Relaxed point defects in CaMg2Hf6Zr6N24Li18 (C2/m)

Each is one defect in a periodic cell, named by the atoms that it adds and removes. Nearby atoms may have rearranged, and its site needn't be the most stable one. Unless it was free, the lattice is the bulk crystal's, which may come from another functional.

One N vacancy (Ca3Hf18Li54Mg6N71Zr18), relaxed in r2SCAN:
170
Lattice="0 -9.7635 0 8.4556 -4.8817 -0.0002 -1.8793 0 21.5842" pbc="T T T"
Ca 2.824 -4.892 -0.002
N 6.592 -11.416 1.447
N 3.72 -9.752 1.442
N 0.955 -8.083 1.443
N 6.587 -8.097 1.442
N 0.896 -4.888 1.447
N 6.524 -4.868 1.443
N 3.786 -3.22 1.446
N 0.959 -1.66 1.438
Hf 7.51 -13.008 2.605
Hf 4.674 -11.38 2.602
Hf 1.877 -9.758 2.626
Hf 7.519 -9.738 2.602
Hf 7.513 -6.504 2.626
Hf 1.87 -3.238 2.627
Hf 4.723 -8.179 2.686
Hf 1.782 -6.506 2.712
Hf 4.744 -4.796 2.712
N 5.628 -13.017 3.849
N 2.813 -11.38 3.837
N -0.003 -9.758 3.836
N 5.618 -9.73 3.832
N 2.822 -8.112 3.815
N 0.004 -6.5 3.849
N 5.614 -6.499 3.815
N 2.82 -4.884 3.821
N -0.006 -3.244 3.837
Li 6.568 -11.376 4.71
Li 3.737 -9.772 4.723
Li 0.921 -8.164 4.732
Li 6.594 -8.122 4.723
Li 3.752 -6.499 4.684
Li 6.61 -4.879 4.732
Li 0.923 -4.841 4.731
Li 3.732 -3.219 4.731
Li 0.935 -1.618 4.704
Li 5.63 -13.017 5.983
Li 2.802 -11.38 5.991
Li 0.004 -9.771 5.993
Li 5.628 -9.748 5.983
Li 2.82 -8.118 5.982
Li 0.002 -6.503 5.984
Li 5.62 -6.501 5.982
Li 2.821 -4.886 5.981
Li -0.001 -3.234 5.991
N 6.573 -11.384 6.842
N 3.753 -9.756 6.847
N 0.938 -8.132 6.848
N 6.573 -8.128 6.847
N 3.755 -6.503 6.849
N 0.937 -4.875 6.848
N 6.574 -4.878 6.848
N 3.753 -3.249 6.848
N 0.936 -1.622 6.853
Zr 7.513 -13.013 8.069
Zr 4.695 -11.386 8.068
Zr 1.877 -9.758 8.075
Zr 7.513 -9.758 8.068
Zr 4.694 -8.131 8.073
Zr 1.877 -6.504 8.073
Zr 7.512 -6.504 8.075
Zr 4.694 -4.877 8.073
Zr 1.876 -3.25 8.072
N 5.634 -13.013 9.284
N 2.817 -11.386 9.286
N -0.004 -9.758 9.287
N 5.634 -9.759 9.284
N 2.816 -8.131 9.287
N -0.004 -6.504 9.284
N 5.634 -6.504 9.287
N 2.816 -4.878 9.287
N -0.004 -3.251 9.286
Li 6.575 -11.388 10.161
Li 3.758 -9.761 10.164
Li 0.936 -8.133 10.164
Li 6.575 -8.135 10.164
Li 3.756 -6.506 10.165
Li 0.936 -4.879 10.163
Li 6.575 -4.877 10.164
Li 3.757 -3.251 10.163
Li 0.938 -1.625 10.164
Li 5.636 -13.016 11.428
Li 2.819 -11.39 11.428
Li 0 -9.764 11.428
Li 5.637 -9.764 11.428
Li 2.818 -8.137 11.428
Li -0.001 -6.508 11.427
Li 5.638 -6.509 11.427
Li 2.818 -4.881 11.427
Li -0.001 -3.254 11.428
N 6.577 -11.392 12.295
N 3.759 -9.765 12.296
N 0.94 -8.138 12.296
N 6.577 -8.138 12.296
N 3.759 -6.51 12.296
N 0.94 -4.883 12.295
N 6.577 -4.883 12.295
N 3.759 -3.256 12.296
N 0.94 -1.629 12.296
Zr 4.699 -11.393 13.517
Zr 1.88 -9.766 13.516
Zr -0.938 -8.138 13.514
Zr 4.699 -8.138 13.516
Zr 1.88 -6.511 13.516
Zr -0.938 -4.884 13.515
Zr 4.698 -4.884 13.514
Zr 1.88 -3.257 13.515
Zr -0.938 -1.629 13.516
N 5.638 -13.021 14.733
N 2.82 -11.394 14.732
N 0.001 -9.767 14.732
N 5.639 -9.767 14.733
N 2.819 -8.139 14.732
N 0.002 -6.512 14.732
N 5.639 -6.512 14.732
N 2.819 -4.885 14.731
N 0.001 -3.257 14.732
Li 6.583 -11.396 15.605
Li 3.76 -9.767 15.607
Li 0.94 -8.14 15.605
Li 6.579 -8.141 15.606
Li 3.761 -6.512 15.605
Li 0.942 -4.885 15.606
Li 6.578 -4.885 15.605
Li 3.759 -3.262 15.605
Li 0.942 -1.633 15.606
Li 5.64 -13.023 16.867
Li 2.827 -11.4 16.868
Li 0 -9.771 16.866
Li 5.64 -9.776 16.868
Li 2.821 -8.141 16.865
Li 0.008 -6.512 16.869
Li 5.643 -6.513 16.866
Li 2.816 -4.891 16.869
Li 0.005 -3.265 16.87
N 6.584 -11.4 17.744
N 3.763 -9.772 17.741
N 0.942 -8.145 17.74
N 6.584 -8.144 17.744
N 3.764 -6.516 17.74
N 0.943 -4.889 17.748
N 6.582 -4.892 17.747
N 3.761 -3.266 17.744
N 0.942 -1.638 17.744
Hf 1.879 -9.775 18.929
Hf -0.935 -8.134 18.933
Hf 4.707 -8.142 18.929
Hf 1.888 -6.526 18.946
Hf -0.942 -4.89 18.942
Hf 4.693 -4.885 18.933
Hf 1.887 -3.257 18.942
Hf -0.932 -1.641 18.94
Hf 4.706 -11.406 18.952
N 5.618 -12.987 20.142
N 2.799 -11.438 20.144
N 5.687 -9.771 20.144
N 2.802 -8.109 20.132
N 0.051 -9.775 20.15
N -0.014 -6.56 20.153
N 5.621 -6.559 20.15
N 2.869 -4.896 20.153
N -0.014 -3.231 20.158
Mg 0.909 -8.211 21.522
Mg 3.838 -6.52 21.522
Ca 3.755 -9.758 21.569
Mg -1.865 -6.511 21.565
Mg -1.864 -3.258 21.552
Mg 3.753 -3.268 21.565
Mg 0.934 -1.643 21.552
Ca -1.878 -0.001 21.57
